Relaxed structures: K2PdF3Cl

In K2PdF3Cl, one Pd atom in 4 was replaced by Cu, Ag or In. All runs used one cell of 28 atoms, in which the atoms and the lattice relaxed.

Cu substituting for Pd in K2PdF3Cl (Amm2), 1 in 4, spin-polarized, relaxed in HSE06:
{"group": "Imm2", "cell": {"a": 9.739, "b": 14.569, "c": 8.162}, "sites": [["Cl", "2a", 0, 0, 0.5476], ["Cl", "2b", 0, 0.5, 0.5497], ["Cl", "4d", 0, 0.25, 0.5485], ["Cu", "2a", 0, 0, 0.2746], ["F", "2a", 0, 0, 0.042], ["F", "2b", 0, 0.5, 0.0273], ["F", "4c", 0.1932, 0, 0.2653], ["F", "4c", 0.2016, 0.5, 0.2661], ["F", "4d", 0, 0.2497, 0.0269], ["F", "8e", 0.2014, 0.2499, 0.2655], ["K", "8e", 0.2167, 0.1239, 0.9972], ["K", "8e", 0.2184, 0.376, 0.9959], ["Pd", "2b", 0, 0.5, 0.2725], ["Pd", "4d", 0, 0.2502, 0.2717]]}

Cu substituting for Pd in K2PdF3Cl (Amm2), 1 in 4, spin-polarized, relaxed in PBEsol:
{"group": "Imm2", "cell": {"a": 9.538, "b": 14.308, "c": 8.045}, "sites": [["Cl", "2a", 0, 0, 0.5472], ["Cl", "2b", 0, 0.5, 0.5508], ["Cl", "4d", 0, 0.2501, 0.5501], ["Cu", "2a", 0, 0, 0.2744], ["F", "2a", 0, 0, 0.0381], ["F", "2b", 0, 0.5, 0.0228], ["F", "4c", 0.1977, 0, 0.2645], ["F", "4c", 0.2061, 0.5, 0.265], ["F", "4d", 0, 0.2502, 0.0228], ["F", "8e", 0.2059, 0.2503, 0.2648], ["K", "8e", 0.2176, 0.1239, 0.0003], ["K", "8e", 0.2192, 0.3759, 0.9981], ["Pd", "2b", 0, 0.5, 0.2717], ["Pd", "4d", 0, 0.2507, 0.2713]]}

Cu substituting for Pd in K2PdF3Cl (Amm2), 1 in 4, spin-polarized, relaxed in r2SCAN:
{"group": "Imm2", "cell": {"a": 9.659, "b": 14.292, "c": 7.965}, "sites": [["Cl", "2a", 0, 0, 0.554], ["Cl", "2b", 0, 0.5, 0.5576], ["Cl", "4d", 0, 0.2502, 0.5564], ["Cu", "2a", 0, 0, 0.2758], ["F", "2a", 0, 0, 0.0375], ["F", "2b", 0, 0.5, 0.0206], ["F", "4c", 0.1946, 0, 0.2646], ["F", "4c", 0.2042, 0.5, 0.2647], ["F", "4d", 0, 0.2502, 0.0202], ["F", "8e", 0.204, 0.2503, 0.2643], ["K", "8e", 0.2152, 0.124, 0.9977], ["K", "8e", 0.2171, 0.3759, 0.9959], ["Pd", "2b", 0, 0.5, 0.2728], ["Pd", "4d", 0, 0.2505, 0.272]]}

Ag substituting for Pd in K2PdF3Cl (Amm2), 1 in 4, spin-polarized, relaxed in HSE06:
{"group": "Imm2", "cell": {"a": 9.821, "b": 14.541, "c": 8.207}, "sites": [["Ag", "2a", 0, 0, 0.2821], ["Cl", "2a", 0, 0, 0.569], ["Cl", "2b", 0, 0.5, 0.5463], ["Cl", "4d", 0, 0.2485, 0.5459], ["F", "2a", 0, 0, 0.0272], ["F", "2b", 0, 0.5, 0.0275], ["F", "4c", 0.1998, 0.5, 0.2649], ["F", "4c", 0.211, 0, 0.2688], ["F", "4d", 0, 0.2487, 0.0272], ["F", "8e", 0.1998, 0.2487, 0.2647], ["K", "8e", 0.2145, 0.3751, 0.9965], ["K", "8e", 0.2181, 0.1237, 0.9954], ["Pd", "2b", 0, 0.5, 0.2712], ["Pd", "4d", 0, 0.2486, 0.2708]]}

Ag substituting for Pd in K2PdF3Cl (Amm2), 1 in 4, spin-polarized, relaxed in PBEsol:
{"group": "Imm2", "cell": {"a": 9.629, "b": 14.265, "c": 8.091}, "sites": [["Ag", "2a", 0, 0, 0.281], ["Cl", "2a", 0, 0, 0.5701], ["Cl", "2b", 0, 0.5, 0.5476], ["Cl", "4d", 0, 0.2485, 0.5475], ["F", "2a", 0, 0, 0.0227], ["F", "2b", 0, 0.5, 0.0233], ["F", "4c", 0.2041, 0.5, 0.264], ["F", "4c", 0.2163, 0, 0.2661], ["F", "4d", 0, 0.2485, 0.0233], ["F", "8e", 0.2041, 0.2486, 0.2642], ["K", "8e", 0.2159, 0.3753, 0.999], ["K", "8e", 0.2192, 0.1236, 0.9986], ["Pd", "2b", 0, 0.5, 0.2706], ["Pd", "4d", 0, 0.2484, 0.2705]]}

Ag substituting for Pd in K2PdF3Cl (Amm2), 1 in 4, spin-polarized, relaxed in r2SCAN:
{"group": "Imm2", "cell": {"a": 9.746, "b": 14.239, "c": 8.018}, "sites": [["Ag", "2a", 0, 0, 0.2835], ["Cl", "2a", 0, 0, 0.5785], ["Cl", "2b", 0, 0.5, 0.5532], ["Cl", "4d", 0, 0.2488, 0.5535], ["F", "2a", 0, 0, 0.0216], ["F", "2b", 0, 0.5, 0.0206], ["F", "4c", 0.2023, 0.5, 0.2631], ["F", "4c", 0.2137, 0, 0.2664], ["F", "4d", 0, 0.2485, 0.021], ["F", "8e", 0.2023, 0.2488, 0.2637], ["K", "8e", 0.2138, 0.3751, 0.9974], ["K", "8e", 0.2166, 0.1235, 0.9954], ["Pd", "2b", 0, 0.5, 0.271], ["Pd", "4d", 0, 0.2485, 0.2712]]}

In substituting for Pd in K2PdF3Cl (Amm2), 1 in 4, spin-polarized, relaxed in HSE06:
28
Lattice="0.0052 0 -7.5143 -7.337 5.2593 -3.755 7.3422 5.2593 -3.7593" pbc="T T T"
F -1.776 8.545 -13.024
F 2.207 8.478 -12.842
K 3.962 7.112 -11.551
K -3.506 7.372 -11.461
K 0.091 7.29 -11.395
F 2.168 5.258 -11.094
F 5.955 5.258 -11.113
F -5.266 5.258 -10.828
F -1.75 3.107 -9.322
F -1.75 7.409 -9.322
F 1.839 3.288 -9.221
Pd -2.082 5.258 -9.199
Pd 5.486 5.258 -9.17
F 1.839 7.228 -9.221
Pd 1.763 5.258 -9.139
In -4.843 5.258 -8.786
K 0.148 2.108 -7.667
K 0.148 8.408 -7.667
Cl -6.562 5.258 -7.074
Cl 4.664 5.258 -7.051
Cl -3.028 5.258 -6.972
Cl 0.988 5.258 -6.994
F -1.781 1.971 -5.51
F 2.202 2.039 -5.328
K 3.957 3.404 -4.037
K -3.511 3.144 -3.946
K 0.086 3.226 -3.881
F -1.659 5.258 -3.778

In substituting for Pd in K2PdF3Cl (Amm2), 1 in 4, spin-polarized, relaxed in PBEsol:
28
Lattice="0.0291 0 -7.5413 -7.151 5.1283 -3.7449 7.18 5.1283 -3.7964" pbc="T T T"
F -1.695 8.283 -13.076
F 2.11 8.207 -12.977
K 3.835 6.996 -11.519
K 0.091 7.169 -11.389
K -3.43 7.258 -11.439
F -1.662 5.127 -11.259
F 2.039 5.127 -11.215
F 5.769 5.127 -11.206
F -5.154 5.127 -10.934
F -1.686 2.99 -9.331
F 1.832 3.158 -9.311
F 1.832 7.096 -9.311
F -1.686 7.264 -9.331
Pd -2.022 5.127 -9.199
Pd 1.766 5.127 -9.232
Pd 5.387 5.127 -9.24
In -4.656 5.127 -8.89
K 0.167 2.083 -7.63
K 0.167 8.172 -7.63
Cl -6.225 5.127 -7.052
Cl 1.192 5.127 -7.055
Cl 4.752 5.127 -7.084
Cl -2.715 5.127 -6.979
F -1.724 1.971 -5.535
F 2.081 2.047 -5.436
K 3.806 3.258 -3.978
K -3.459 2.997 -3.898
K 0.062 3.085 -3.848

In substituting for Pd in K2PdF3Cl (Amm2), 1 in 4, spin-polarized, relaxed in r2SCAN:
28
Lattice="0.01 0 -7.3498 -7.1828 5.2223 -3.6681 7.1928 5.2223 -3.6817" pbc="T T T"
F -1.727 8.463 -12.736
F 2.137 8.403 -12.605
K 3.867 7.06 -11.283
K 0.101 7.233 -11.171
K -3.444 7.299 -11.217
F 2.069 5.221 -10.94
F 5.826 5.221 -10.908
F -5.18 5.221 -10.646
F -1.688 3.084 -9.109
F 1.824 3.243 -9.064
F 1.824 7.199 -9.064
F -1.688 7.358 -9.109
Pd 1.727 5.221 -8.966
Pd 5.366 5.221 -8.956
Pd -2.012 5.221 -8.949
In -4.703 5.221 -8.602
K 0.176 2.073 -7.468
K 0.176 8.369 -7.468
Cl -6.41 5.221 -6.871
Cl 0.988 5.221 -6.802
Cl 4.557 5.221 -6.826
Cl -2.882 5.221 -6.702
F -1.737 1.979 -5.386
F 2.127 2.04 -5.255
K -3.454 3.144 -3.867
K 3.857 3.382 -3.933
K 0.091 3.21 -3.822
F -1.648 5.221 -3.688
